Relaxed structures from a DFT study of the Σ83 (119)[1-10] symmetric tilt grain boundary in rock-salt TiC

They can include metastable forms and reference structures, such as a clean host or a free molecule. Learned potentials proposed many of the starting structures, and made any amorphous part.

One form of the boundary (54 C and 54 Ti atoms), relaxed in r2SCAN:
108
Lattice="3.0601 0 0 1.53 13.9392 0 0 0 26.2119" pbc="T T T"
Ti 3.825 11.565 0.057
C 2.295 13.094 0.324
Ti 2.295 0.683 0.609
C 0.765 2.183 0.914
Ti 2.295 3.707 1.138
C 0.765 5.191 1.371
Ti 2.295 6.695 1.52
C 3.825 8.214 1.7
Ti 2.295 9.729 1.9
C 3.825 11.259 2.19
Ti 2.295 12.755 2.395
C 2.295 0.333 2.735
Ti 0.765 1.892 2.998
C 2.295 3.342 3.388
Ti 0.765 4.856 3.545
C 2.295 6.358 3.706
Ti 3.825 7.842 3.787
C 2.295 9.417 3.958
Ti 3.825 10.884 4.243
Ti 2.295 0.104 4.705
C 2.295 12.386 4.917
C 0.765 1.406 5.356
Ti 2.295 3.023 5.562
C 0.765 4.544 5.834
Ti 2.295 6.076 5.913
C 3.825 7.669 5.934
Ti 2.295 9.043 5.945
C 2.295 11.354 5.938
Ti 2.295 13.386 6.855
Ti 3.825 10.82 7.667
C 2.295 9.344 7.932
C 2.295 6.22 8.126
Ti 3.825 7.743 8.078
C 3.825 12.865 8.058
Ti 0.765 4.702 8.268
C 2.295 3.172 8.505
C 2.295 0.162 8.747
Ti 0.765 1.801 8.905
Ti 2.295 12.526 9.621
C 3.825 11.073 9.803
Ti 2.295 9.566 10.013
C 3.825 8.057 10.172
Ti 2.295 6.533 10.34
C 0.765 5.032 10.491
Ti 2.295 3.562 10.765
C 0.765 2.005 10.964
Ti 2.295 0.532 11.373
C 2.295 12.953 11.603
Ti 3.825 11.403 11.902
C 2.295 9.906 12.13
Ti 3.825 8.392 12.312
C 2.295 6.886 12.487
Ti 0.765 5.384 12.683
C 2.295 3.859 12.881
Ti 0.765 2.375 13.163
C 2.295 0.845 13.43
Ti 2.295 13.256 13.715
C 3.825 11.756 14.02
Ti 2.295 10.233 14.244
C 3.825 8.748 14.477
Ti 2.295 7.244 14.626
C 0.765 5.725 14.806
Ti 2.295 4.211 15.006
C 0.765 2.681 15.296
Ti 2.295 1.184 15.501
C 2.295 13.607 15.841
Ti 3.825 12.047 16.104
C 2.295 10.597 16.494
Ti 3.825 9.083 16.651
C 2.295 7.581 16.812
Ti 0.765 6.097 16.893
C 2.295 4.522 17.064
Ti 0.765 3.055 17.349
Ti 2.295 13.835 17.811
C 2.295 1.554 18.023
C 3.825 12.533 18.462
Ti 2.295 10.916 18.668
C 3.825 9.395 18.94
C 2.295 2.586 19.044
C 0.765 6.271 19.04
Ti 2.295 7.863 19.019
Ti 2.295 4.896 19.051
Ti 2.295 0.553 19.961
Ti 0.765 3.119 20.773
C 2.295 4.595 21.038
C 0.765 1.074 21.164
Ti 0.765 6.196 21.184
C 2.295 7.72 21.232
Ti 3.825 9.238 21.374
C 2.295 10.768 21.611
C 2.295 13.777 21.853
Ti 3.825 12.138 22.011
Ti 2.295 1.413 22.727
C 0.765 2.866 22.909
Ti 2.295 4.373 23.119
C 0.765 5.882 23.278
Ti 2.295 7.406 23.446
C 3.825 8.907 23.597
Ti 2.295 10.377 23.871
C 3.825 11.934 24.07
Ti 2.295 13.407 24.479
C 2.295 0.986 24.709
Ti 0.765 2.536 25.008
C 2.295 4.034 25.236
Ti 0.765 5.547 25.418
C 2.295 7.054 25.593
Ti 3.825 8.555 25.789
C 2.295 10.08 25.987

One form of the boundary (54 C and 54 Ti atoms), relaxed in r2SCAN:
108
Lattice="3.0601 0 0 1.53 13.9392 0 0 0 26.1076" pbc="T T T"
Ti 3.06 9.411 0.127
C 1.53 10.919 0.393
Ti 3.06 12.444 0.59
C 3.06 0.009 0.782
Ti 1.53 1.513 0.973
C 3.06 3.036 1.169
Ti 1.53 4.543 1.436
C 3.06 6.059 1.715
Ti 1.53 7.574 1.955
C 3.06 9.082 2.28
Ti 1.53 10.61 2.493
C 3.06 12.075 2.768
Ti 1.53 13.575 2.917
C 1.53 1.165 3.096
Ti 3.06 2.678 3.272
C 1.53 4.215 3.556
Ti 3.06 5.71 3.797
C 1.53 7.261 4.135
Ti 3.06 8.817 4.32
C 1.53 10.203 4.797
Ti 3.06 11.71 4.975
C 1.53 13.231 5.113
Ti 1.53 0.796 5.17
C 3.06 2.399 5.349
Ti 1.53 3.863 5.573
C 3.06 5.413 6.003
Ti 1.53 6.96 6.059
C 1.53 0.647 7.309
Ti 3.06 2.013 7.309
C 3.06 4.813 7.313
C 3.06 11.449 7.33
Ti 1.53 13.017 7.31
C 3.06 8.142 7.376
Ti 1.53 9.956 7.404
C 3.06 5.386 8.63
Ti 1.53 6.934 8.571
Ti 1.53 3.848 9.051
C 3.06 2.387 9.271
Ti 1.53 0.791 9.447
C 1.53 13.229 9.509
Ti 3.06 11.716 9.644
C 1.53 10.19 9.776
Ti 3.06 8.798 10.274
C 1.53 7.245 10.491
Ti 3.06 5.692 10.826
C 1.53 4.199 11.066
Ti 3.06 2.662 11.348
C 1.53 1.151 11.523
Ti 1.53 13.561 11.7
C 3.06 12.059 11.846
Ti 1.53 10.592 12.119
C 3.06 9.069 12.326
Ti 1.53 7.564 12.657
C 3.06 6.047 12.903
Ti 1.53 4.528 13.181
C 3.06 3.021 13.447
Ti 1.53 1.495 13.644
C 1.53 13.931 13.836
Ti 3.06 12.426 14.027
C 1.53 10.903 14.223
Ti 3.06 9.396 14.49
C 1.53 7.88 14.769
Ti 3.06 6.365 15.009
C 1.53 4.858 15.334
Ti 3.06 3.329 15.546
C 1.53 1.864 15.822
Ti 3.06 0.365 15.971
C 3.06 12.774 16.15
Ti 1.53 11.262 16.325
C 3.06 9.724 16.61
Ti 1.53 8.229 16.851
C 3.06 6.678 17.188
Ti 1.53 5.122 17.374
C 3.06 3.737 17.85
Ti 1.53 2.229 18.029
C 3.06 0.708 18.167
Ti 3.06 13.144 18.224
C 1.53 11.54 18.403
Ti 3.06 10.077 18.627
Ti 3.06 6.979 19.113
C 1.53 8.526 19.057
Ti 3.06 0.922 20.364
C 1.53 2.49 20.384
C 1.53 5.797 20.43
C 1.53 9.126 20.367
Ti 1.53 11.927 20.363
C 3.06 13.292 20.363
Ti 3.06 3.983 20.458
Ti 3.06 7.005 21.625
C 1.53 8.554 21.684
Ti 3.06 10.091 22.105
C 1.53 11.552 22.325
Ti 3.06 13.148 22.501
C 3.06 0.71 22.562
Ti 1.53 2.223 22.698
C 3.06 3.749 22.83
Ti 1.53 5.141 23.328
C 3.06 6.694 23.544
Ti 1.53 8.247 23.88
C 3.06 9.74 24.12
Ti 1.53 11.278 24.402
C 3.06 12.788 24.577
Ti 3.06 0.378 24.753
C 1.53 1.881 24.9
Ti 3.06 3.347 25.173
C 1.53 4.87 25.38
Ti 3.06 6.376 25.711
C 1.53 7.892 25.957

One form of the boundary (52 C and 52 Ti atoms), relaxed in r2SCAN:
104
Lattice="3.0601 0 0 1.53 13.9392 0 0 0 25.7064" pbc="T T T"
Ti 3.06 9.427 0.066
C 1.53 10.93 0.291
Ti 3.06 12.465 0.475
C 3.06 0.054 0.65
Ti 1.53 1.578 0.835
C 3.06 3.106 1.043
Ti 1.53 4.601 1.358
C 3.06 6.107 1.651
Ti 1.53 7.602 1.944
C 3.06 9.096 2.212
Ti 1.53 10.615 2.417
C 3.06 12.111 2.615
Ti 1.53 13.621 2.749
C 1.53 1.221 2.927
Ti 3.06 2.743 3.134
C 1.53 4.277 3.462
Ti 3.06 5.778 3.805
C 1.53 7.272 4.164
Ti 3.06 8.82 4.364
C 1.53 10.282 4.641
Ti 3.06 11.782 4.78
C 1.53 13.291 4.903
Ti 1.53 0.834 4.969
C 3.06 2.415 5.167
Ti 1.53 3.881 5.469
C 3.06 5.363 6.066
Ti 1.53 7.036 6.225
C 3.06 8.428 6.619
Ti 1.53 9.989 6.89
C 3.06 11.517 7.038
C 1.53 0.65 7.087
Ti 3.06 1.995 7.096
Ti 1.53 13.021 7.078
C 3.06 4.544 7.191
Ti 1.53 3.784 8.717
C 3.06 2.364 9.036
Ti 1.53 0.737 9.197
C 1.53 13.18 9.242
Ti 3.06 11.615 9.331
C 1.53 10.094 9.49
Ti 3.06 8.627 9.905
C 1.53 7.135 10.162
Ti 3.06 5.741 10.601
C 1.53 4.216 10.722
Ti 3.06 2.664 11.059
C 1.53 1.125 11.237
Ti 1.53 13.505 11.398
C 3.06 11.992 11.535
Ti 1.53 10.507 11.777
C 3.06 8.996 12.005
Ti 1.53 7.537 12.384
C 3.06 6.015 12.632
Ti 1.53 4.512 12.919
C 3.06 3.009 13.144
Ti 1.53 1.474 13.328
C 1.53 13.885 13.503
Ti 3.06 12.361 13.688
C 1.53 10.834 13.897
Ti 3.06 9.338 14.211
C 1.53 7.832 14.504
Ti 3.06 6.338 14.797
C 1.53 4.844 15.065
Ti 3.06 3.324 15.271
C 1.53 1.828 15.468
Ti 3.06 0.319 15.603
C 3.06 12.718 15.78
Ti 1.53 11.196 15.987
C 3.06 9.663 16.315
Ti 1.53 8.161 16.658
C 3.06 6.667 17.018
Ti 1.53 5.12 17.217
C 3.06 3.657 17.494
Ti 1.53 2.157 17.634
C 3.06 0.648 17.756
Ti 3.06 13.105 17.822
C 1.53 11.524 18.02
Ti 3.06 10.058 18.322
C 1.53 8.576 18.919
Ti 3.06 6.904 19.078
C 1.53 5.511 19.472
Ti 3.06 3.951 19.744
Ti 3.06 0.918 19.931
C 1.53 2.422 19.891
Ti 1.53 11.944 19.949
C 3.06 13.289 19.94
C 1.53 9.395 20.044
Ti 3.06 10.155 21.57
C 1.53 11.576 21.889
Ti 3.06 13.202 22.05
C 3.06 0.759 22.095
Ti 1.53 2.324 22.184
C 3.06 3.845 22.343
Ti 1.53 5.312 22.758
C 3.06 6.804 23.015
Ti 1.53 8.198 23.454
C 3.06 9.724 23.575
Ti 1.53 11.275 23.912
C 3.06 12.814 24.09
Ti 3.06 0.434 24.251
C 1.53 1.947 24.389
Ti 3.06 3.432 24.63
C 1.53 4.944 24.858
Ti 3.06 6.402 25.238
C 1.53 7.924 25.485

One form of the boundary (108 C and 108 Ti atoms), relaxed in r2SCAN:
216
Lattice="6.1201 0 0 -1.53 13.9392 0 0 0 26.2015" pbc="T T T"
Ti 0.006 9.578 0.182
Ti 3.062 9.582 0.17
C 1.531 11.073 0.379
C 4.596 11.073 0.378
Ti 0.004 12.591 0.546
Ti 3.063 12.591 0.558
C 0.003 0.162 0.723
C 3.064 0.162 0.722
Ti 1.534 1.665 0.916
Ti 4.594 1.665 0.918
C 0.003 3.185 1.118
C 3.064 3.186 1.118
Ti 1.536 4.665 1.414
Ti 4.591 4.665 1.411
C 0.004 6.186 1.691
C 3.065 6.188 1.689
Ti 1.535 7.716 1.986
Ti 4.593 7.717 1.991
C 0.003 9.221 2.246
C 3.064 9.214 2.276
Ti 1.53 10.746 2.499
Ti 4.599 10.746 2.496
C 0.003 12.237 2.714
C 3.064 12.243 2.702
Ti 1.534 13.748 2.855
Ti 4.593 13.745 2.852
C 1.535 1.324 3.044
C 4.593 1.323 3.046
Ti 0.004 2.834 3.257
Ti 3.064 2.836 3.257
C 1.534 4.357 3.562
C 4.592 4.359 3.555
Ti 0.003 5.847 3.771
Ti 3.066 5.849 3.757
C 1.538 7.358 4.115
C 4.591 7.361 4.111
Ti 0.006 8.925 4.368
Ti 3.065 8.926 4.354
C 1.548 10.41 4.699
C 4.581 10.407 4.703
Ti 0.004 11.92 4.855
Ti 3.063 11.905 4.859
C 1.532 13.403 5.036
C 4.595 13.403 5.038
Ti 1.533 0.943 5.125
Ti 4.595 0.94 5.127
C 0.008 2.504 5.315
C 3.061 2.519 5.331
Ti 1.533 3.977 5.63
Ti 4.599 3.968 5.632
Ti 1.541 7.129 6.107
Ti 4.583 7.139 6.11
C -0.004 5.446 6.347
C 3.066 5.489 6.341
C 0.011 8.635 6.414
C 3.061 8.453 6.681
Ti 1.56 10.114 6.862
Ti 4.571 10.124 6.867
C 3.063 11.572 7.146
C 0.001 11.571 7.167
Ti 4.593 13.094 7.249
C 1.537 0.722 7.28
C 4.589 0.713 7.278
Ti 0.003 2.091 7.299
Ti 3.066 2.094 7.305
C -0.033 4.373 7.334
Ti 1.531 13.094 7.25
C 3.134 4.481 7.381
C 0.036 8.073 7.643
Ti 3.086 6.444 8.34
Ti -0.094 6.248 8.392
Ti 1.531 3.826 9.047
Ti 4.586 3.753 9.051
C -0.01 2.335 9.296
C 3.068 2.334 9.3
Ti 1.53 0.743 9.42
Ti 4.591 0.735 9.427
C 1.557 5.84 9.484
C 4.592 13.149 9.465
C 1.529 13.15 9.463
Ti -0.002 11.637 9.587
Ti 3.056 11.625 9.606
C 1.533 10.064 9.827
C 4.583 10.067 9.802
C 4.535 6.749 9.935
Ti -0.01 8.682 10.102
C 1.54 7.037 10.236
Ti 3.064 8.689 10.251
Ti -0.023 5.5 11.027
Ti 3.078 5.506 11.026
C 4.586 4.068 11.121
C 1.525 4.047 11.183
Ti 0.004 2.533 11.371
Ti 3.052 2.534 11.37
C 1.527 1.026 11.515
C 4.588 1.022 11.523
Ti 1.528 13.437 11.675
Ti 4.587 13.435 11.673
C -0.003 11.926 11.818
C 3.056 11.928 11.818
Ti 4.596 10.449 12.089
Ti 1.517 10.454 12.087
C -0.011 8.889 12.273
C 3.06 8.904 12.297
Ti 1.519 7.436 12.697
Ti 4.59 7.447 12.751
C -0.006 5.918 12.973
C 3.063 5.916 12.978
Ti 1.528 4.357 13.271
Ti 4.584 4.361 13.282
C -0.006 2.866 13.479
C 3.059 2.866 13.48
Ti 4.587 1.348 13.647
Ti 1.527 1.348 13.659
C 1.526 13.777 13.823
C 4.587 13.777 13.824
Ti -0.004 12.275 14.019
Ti 3.057 12.274 14.016
C 1.526 10.753 14.219
C 4.587 10.754 14.219
Ti -0.001 9.274 14.512
Ti 3.054 9.274 14.515
C 1.525 7.752 14.79
C 4.586 7.753 14.792
Ti -0.003 6.223 15.091
Ti 3.055 6.223 15.086
C 4.587 4.718 15.346
C 1.526 4.726 15.377
Ti -0.008 3.193 15.597
Ti 3.06 3.193 15.6
C 1.526 1.696 15.803
C 4.587 1.703 15.815
Ti -0.003 0.194 15.953
Ti 3.056 0.192 15.955
C -0.003 12.617 16.147
C 3.055 12.615 16.145
Ti 1.526 11.104 16.358
Ti 4.586 11.106 16.358
C -0.002 9.58 16.655
C 3.056 9.582 16.663
Ti 1.524 8.091 16.858
Ti 4.588 8.092 16.871
C -0.001 6.579 17.212
C 3.052 6.581 17.216
Ti 1.525 5.013 17.455
Ti 4.584 5.015 17.469
C 0.009 3.532 17.804
C 3.042 3.53 17.8
Ti 1.527 2.034 17.96
Ti 4.586 2.019 17.955
C -0.005 0.536 18.139
C 3.058 0.537 18.137
Ti -0.005 12.999 18.228
Ti 3.057 12.997 18.226
C 1.529 11.421 18.431
C 4.582 11.435 18.416
Ti -0.009 9.971 18.732
Ti 3.057 9.962 18.73
Ti 0.007 6.8 19.211
Ti 3.049 6.811 19.207
C 1.524 8.45 19.442
C 4.594 8.494 19.448
C 4.579 5.304 19.515
C 1.529 5.487 19.781
Ti 0.019 3.815 19.968
Ti 3.03 3.826 19.963
C 1.527 2.367 20.247
C 4.589 2.368 20.268
Ti -0.003 0.845 20.35
Ti 3.059 0.845 20.351
C 4.623 9.566 20.435
Ti 1.524 11.845 20.406
Ti 4.587 11.848 20.4
C 0.001 13.226 20.379
C 3.053 13.217 20.381
C 1.456 9.458 20.482
C 4.554 5.866 20.744
Ti 1.504 7.495 21.441
Ti 4.684 7.691 21.493
Ti 3.059 10.114 22.148
Ti 0.004 10.186 22.152
C 1.522 11.605 22.401
C 4.6 11.605 22.396
Ti -0.001 13.204 22.527
Ti 3.061 13.196 22.521
C -0.002 0.79 22.566
C 3.061 0.789 22.564
C 3.033 8.099 22.585
Ti 1.534 2.314 22.706
Ti 4.592 2.303 22.688
C 0.007 3.872 22.903
C 3.057 3.875 22.928
C 0.055 7.19 23.036
Ti 4.6 5.257 23.203
C 3.05 6.902 23.336
Ti 1.526 5.25 23.351
Ti 1.512 8.434 24.127
Ti 4.613 8.439 24.128
C 0.004 9.871 24.222
C 3.065 9.892 24.284
Ti 1.538 11.405 24.471
Ti 4.586 11.406 24.472
C 0.002 12.917 24.624
C 3.063 12.914 24.616
Ti 0.003 0.504 24.774
Ti 3.062 0.503 24.776
C 1.534 2.011 24.919
C 4.593 2.013 24.919
Ti -0.006 3.49 25.19
Ti 3.073 3.485 25.188
C 1.53 5.036 25.398
C 4.601 5.05 25.373
Ti 3.071 6.503 25.798
Ti 0 6.492 25.851
C 1.527 8.024 26.079
C 4.596 8.022 26.074

The cleaved cell (52 C and 52 Ti atoms, net moment 0.8 μB), relaxed in r2SCAN:
104
Lattice="3.0601 0 0 1.53 13.9392 0 0 0 38.7064" pbc="T T F"
C 3.061 2.297 7.21
Ti 1.531 3.615 7.151
Ti 1.531 0.715 7.592
C 1.531 13.206 7.688
Ti 3.061 11.692 8.036
C 1.531 10.184 8.161
Ti 3.061 8.704 8.523
C 1.531 7.184 8.662
Ti 3.061 5.749 9.007
C 1.531 4.177 9.081
Ti 3.061 2.638 9.453
C 1.531 1.133 9.615
Ti 1.531 13.546 9.888
C 3.061 12.037 10.068
Ti 1.531 10.524 10.351
C 3.061 9.006 10.568
Ti 1.531 7.523 10.878
C 3.061 5.998 11.067
Ti 1.531 4.506 11.342
C 3.061 3.001 11.533
Ti 1.531 1.488 11.774
C 1.531 13.91 11.964
Ti 3.061 12.385 12.199
C 1.531 10.854 12.418
Ti 3.061 9.335 12.725
C 1.531 7.827 12.994
Ti 3.061 6.326 13.26
C 1.531 4.836 13.501
Ti 3.061 3.327 13.708
C 1.531 1.839 13.911
Ti 3.061 0.337 14.079
C 3.061 12.738 14.272
Ti 1.531 11.212 14.491
C 3.061 9.67 14.816
Ti 1.531 8.163 15.14
C 3.061 6.666 15.477
Ti 1.531 5.118 15.667
C 3.061 3.661 15.945
Ti 1.531 2.167 16.09
C 3.061 0.666 16.227
Ti 3.061 13.126 16.31
C 1.531 11.54 16.514
Ti 3.061 10.072 16.817
C 1.531 8.58 17.405
Ti 3.061 6.896 17.539
C 1.531 5.511 17.924
Ti 3.061 3.955 18.183
Ti 3.061 0.941 18.411
C 1.531 2.438 18.363
Ti 1.531 11.973 18.438
C 3.061 13.313 18.426
C 1.531 9.396 18.529
Ti 3.061 10.173 20.049
C 1.531 11.592 20.371
Ti 3.061 13.223 20.541
C 3.061 0.774 20.587
Ti 1.531 2.33 20.682
C 3.061 3.841 20.858
Ti 1.531 5.297 21.26
C 3.061 6.793 21.505
Ti 1.531 8.195 21.915
C 3.061 9.729 22.044
Ti 1.531 11.289 22.393
C 3.061 12.827 22.58
Ti 3.061 0.442 22.76
C 1.531 1.944 22.905
Ti 3.061 3.42 23.141
C 1.531 4.929 23.363
Ti 3.061 6.397 23.701
C 1.531 7.921 23.946
Ti 3.061 9.437 24.226
C 1.531 10.945 24.463
Ti 3.061 12.481 24.675
C 3.061 0.064 24.872
Ti 1.531 1.575 25.077
C 3.061 3.09 25.29
Ti 1.531 4.571 25.539
C 3.061 6.088 25.837
Ti 1.531 7.606 26.074
C 3.061 9.095 26.35
Ti 1.531 10.621 26.568
C 3.061 12.134 26.803
Ti 1.531 13.649 26.982
C 1.531 1.223 27.21
Ti 3.061 2.726 27.407
C 1.531 4.26 27.706
Ti 3.061 5.772 27.885
C 1.531 7.234 28.294
Ti 3.061 8.79 28.456
C 1.531 10.293 28.726
Ti 3.061 11.812 28.898
C 1.531 13.325 29.161
Ti 1.531 0.874 29.298
C 3.061 2.385 29.539
Ti 1.531 3.845 29.706
Ti 1.531 7.054 30.354
C 3.061 5.321 30.591
C 3.061 8.451 30.657
Ti 1.531 10.023 30.767
C 3.061 11.522 31.101
Ti 1.531 13.008 31.193
C 3.061 4.217 31.334
C 1.531 0.694 31.544
Ti 3.061 2.057 31.555

The cleaved cell (52 C and 52 Ti atoms, net moment 0.8 μB), relaxed in r2SCAN:
104
Lattice="3.0601 0 0 1.53 13.9392 0 0 0 38.7064" pbc="T T F"
Ti 3.061 1.98 7.146
C 1.531 0.615 7.161
C 3.061 4.137 7.365
Ti 1.531 12.927 7.513
C 3.061 11.439 7.61
Ti 1.531 9.94 7.95
C 3.061 5.247 8.096
C 3.061 8.37 8.066
Ti 1.531 6.975 8.368
Ti 1.531 3.775 8.999
C 3.061 2.312 9.162
Ti 1.531 0.799 9.402
C 1.531 13.246 9.541
Ti 3.061 11.731 9.812
C 1.531 10.21 9.989
Ti 3.061 8.709 10.272
C 1.531 7.156 10.43
Ti 3.061 5.703 10.857
C 1.531 4.193 11.001
Ti 3.061 2.657 11.295
C 1.531 1.149 11.484
Ti 1.531 13.571 11.715
C 3.061 12.052 11.899
Ti 1.531 10.536 12.156
C 3.061 9.012 12.376
Ti 1.531 7.535 12.686
C 3.061 6.017 12.896
Ti 1.531 4.509 13.189
C 3.061 3.016 13.404
Ti 1.531 1.501 13.61
C 1.531 13.921 13.812
Ti 3.061 12.396 14.02
C 1.531 10.866 14.245
Ti 3.061 9.346 14.535
C 1.531 7.842 14.815
Ti 3.061 6.341 15.085
C 1.531 4.854 15.345
Ti 3.061 3.34 15.547
C 1.531 1.85 15.759
Ti 3.061 0.349 15.908
C 3.061 12.745 16.105
Ti 1.531 11.222 16.309
C 3.061 9.68 16.637
Ti 1.531 8.171 16.956
C 3.061 6.679 17.306
Ti 1.531 5.133 17.501
C 3.061 3.673 17.787
Ti 1.531 2.177 17.928
C 3.061 0.674 18.067
Ti 3.061 13.136 18.138
C 1.531 11.545 18.344
Ti 3.061 10.078 18.633
C 1.531 8.591 19.23
Ti 3.061 6.91 19.368
C 1.531 5.524 19.754
Ti 3.061 3.965 20.012
Ti 3.061 0.95 20.248
C 1.531 2.449 20.199
Ti 1.531 11.982 20.264
C 3.061 13.323 20.257
C 1.531 9.4 20.358
Ti 3.061 10.182 21.872
C 1.531 11.6 22.2
C 3.061 0.781 22.429
Ti 3.061 13.227 22.371
Ti 1.531 2.331 22.529
C 3.061 3.84 22.713
Ti 1.531 5.288 23.111
C 3.061 6.789 23.344
Ti 1.531 8.192 23.736
C 3.061 9.73 23.867
Ti 1.531 11.291 24.213
C 3.061 12.833 24.413
Ti 3.061 0.441 24.592
C 1.531 1.945 24.758
Ti 3.061 3.417 24.99
C 1.531 4.923 25.218
Ti 3.061 6.393 25.535
C 1.531 7.919 25.772
Ti 3.061 9.439 26.036
C 1.531 10.946 26.292
Ti 3.061 12.484 26.495
C 3.061 0.067 26.722
Ti 1.531 1.577 26.917
C 3.061 3.09 27.166
Ti 1.531 4.582 27.397
C 3.061 6.087 27.673
Ti 1.531 7.611 27.886
C 3.061 9.107 28.164
Ti 1.531 10.627 28.372
C 3.061 12.136 28.635
Ti 1.531 13.644 28.806
C 1.531 1.223 29.079
Ti 3.061 2.726 29.253
C 1.531 4.26 29.629
Ti 3.061 5.837 29.742
C 1.531 7.277 30.075
Ti 3.061 8.807 30.211
C 1.531 10.284 30.557
Ti 3.061 11.796 30.671
C 1.531 13.302 31.014
Ti 1.531 0.81 31.105
C 3.061 2.383 31.494
Ti 1.531 3.702 31.56
